Relaxed structures: ZrS2 on HfSeS

In the stack, the two sheets are strained by up to about 3% to share a cell.

The stack (Hf7S21Se7Zr7), relaxed in r2SCAN+rVV10:
42
Lattice="9.7463 0 0 4.8731 8.4405 0 0 0 23.1776" pbc="T T F"
Se 2.089 0.401 6.998
Se 8.354 1.608 6.998
Se 4.873 2.813 6.998
Se 11.139 4.019 6.998
Se 7.657 5.225 6.998
Se 4.177 6.431 6.998
Se 10.443 7.637 6.998
Hf 0 0 8.608
Hf 6.266 1.206 8.608
Hf 2.785 2.411 8.607
Hf 9.05 3.617 8.607
Hf 5.569 4.824 8.608
Hf 11.835 6.029 8.607
Hf 8.353 7.235 8.607
S 4.176 0.803 9.997
S 10.446 2.009 9.993
S 6.963 3.214 9.996
S 3.481 4.425 9.993
S 9.744 5.626 9.986
S 6.264 6.832 9.999
S 12.53 8.04 9.996
S 5.882 0.974 13.293
S 9.357 2.179 13.298
S 3.093 3.383 13.298
S 6.576 4.594 13.295
S 10.058 5.798 13.307
S 13.54 7.001 13.294
S 7.272 8.211 13.292
Zr 0.31 0.17 14.736
Zr 3.79 1.375 14.736
Zr 7.272 2.582 14.737
Zr 10.753 3.788 14.737
Zr 4.488 4.994 14.736
Zr 7.967 6.199 14.736
Zr 11.448 7.405 14.735
S 7.968 0.571 16.176
S 1.702 1.777 16.176
S 5.182 2.984 16.175
S 8.663 4.189 16.174
S 12.146 5.396 16.174
S 5.88 6.601 16.175
S 9.361 7.807 16.175
